Relaxed structures: Ge/Si0.0625Ge0.9375 on Si0.25Ge0.75(110)

Each layer is strained to the substrate's lattice, and an alloy is one quasirandom cell.

A superlattice of the two layers (Ge124Si4), relaxed in r2SCAN:
128
Lattice="7.9139 0 0 0 11.192 0 0 0 32.0443" pbc="T T T"
Ge 0 0.004 0.999
Ge 3.957 0.005 1.006
Ge 1.979 4.194 1.005
Ge 5.935 4.194 0.997
Ge 0.002 5.605 1.001
Ge 3.955 5.608 0.997
Ge 1.979 9.787 0.994
Ge 5.935 9.787 1.003
Ge 0 1.396 3.005
Ge 3.958 1.396 3.009
Ge 1.979 2.805 3.01
Ge 5.935 2.808 3.007
Ge -0.001 6.99 3.009
Ge 3.958 6.99 3.008
Ge 1.978 8.399 3.002
Ge 5.936 8.4 3.009
Ge 0 0.007 5.012
Ge 3.957 0.007 5.014
Ge 1.978 4.193 5.016
Ge 5.936 4.193 5.015
Ge 0 5.602 5.015
Ge 3.957 5.603 5.015
Ge 1.978 9.789 5.01
Ge 5.936 9.789 5.015
Ge 0 1.394 7.021
Ge 3.957 1.394 7.021
Ge 1.979 2.804 7.022
Ge 5.935 2.804 7.021
Ge 0 6.991 7.021
Ge 3.957 6.991 7.021
Ge 1.978 8.401 7.019
Ge 5.936 8.401 7.021
Ge 0 0.007 9.03
Ge 3.957 0.006 9.028
Ge 1.978 4.192 9.028
Ge 5.936 4.192 9.028
Ge 0 5.603 9.028
Ge 3.957 5.603 9.028
Ge 1.978 9.789 9.028
Ge 5.936 9.789 9.028
Ge 0 1.394 11.039
Ge 3.957 1.394 11.034
Ge 1.979 2.805 11.035
Ge 5.935 2.805 11.036
Ge 0 6.991 11.034
Ge 3.957 6.992 11.035
Ge 1.978 8.401 11.037
Ge 5.936 8.401 11.035
Ge 0 0.005 13.049
Ge 3.957 0.007 13.042
Ge 1.979 4.194 13.041
Ge 5.935 4.194 13.042
Ge 0 5.603 13.04
Ge 3.957 5.606 13.044
Ge 1.979 9.787 13.047
Ge 5.935 9.787 13.042
Ge 3.958 1.396 15.047
Ge 1.978 2.804 15.045
Ge 5.936 2.807 15.049
Ge -0.001 6.989 15.048
Ge -0.001 1.395 15.057
Ge 3.958 6.989 15.057
Ge 1.976 8.401 15.059
Ge 5.938 8.403 15.052
Ge 3.956 0.004 17.049
Ge 0.001 0.029 17.084
Ge 1.973 4.183 17.055
Ge 5.94 4.184 17.063
Ge 0.003 5.602 17.054
Ge 3.954 5.593 17.062
Ge 1.973 9.795 17.066
Ge 5.941 9.796 17.055
Si 0.005 1.386 19.06
Ge 3.952 1.387 19.055
Ge 1.95 2.776 19.05
Ge 5.964 2.767 19.057
Ge 0.006 6.998 19.055
Ge 3.951 6.997 19.056
Ge 1.979 8.422 19.087
Ge 5.935 8.397 19.051
Ge 0.028 0.002 21.025
Ge 1.974 4.185 21.044
Ge 5.94 4.184 21.045
Ge 0 5.598 21.049
Ge 3.957 5.592 21.045
Ge 5.94 9.795 21.045
Ge 3.929 11.171 21.049
Si 1.974 9.796 21.051
Ge 0.004 1.387 23.045
Ge 3.953 1.388 23.044
Ge 1.977 2.801 23.048
Ge 5.936 2.795 23.044
Ge 0.005 6.997 23.044
Ge 3.951 6.997 23.044
Ge 1.974 8.427 23.023
Ge 5.94 8.403 23.047
Ge 3.956 0.003 25.048
Ge 0.005 5.605 25.047
Ge 0.001 0.026 25.075
Ge 1.974 4.185 25.052
Ge 5.94 4.186 25.052
Ge 3.952 5.599 25.051
Ge 1.973 9.794 25.052
Ge 5.941 9.795 25.051
Si 0.004 1.389 27.047
Ge 1.95 2.778 27.046
Ge 5.964 2.771 27.05
Ge 3.952 6.995 27.05
Ge 5.935 8.396 27.047
Ge 3.953 1.389 27.051
Ge 0.005 6.996 27.051
Ge 1.979 8.42 27.073
Ge 0.028 0.004 29.011
Ge 1.974 4.184 29.042
Ge 5.94 4.183 29.041
Ge 0 5.599 29.047
Ge 3.957 5.59 29.04
Si 1.974 9.797 29.036
Ge 5.941 9.796 29.041
Ge 3.929 11.172 29.045
Ge 0.005 1.386 31.033
Ge 3.952 1.387 31.042
Ge 1.978 2.801 31.049
Ge 5.936 2.792 31.041
Ge 0.006 6.998 31.041
Ge 3.951 6.999 31.033
Ge 1.976 8.427 31.007
Ge 5.938 8.401 31.041
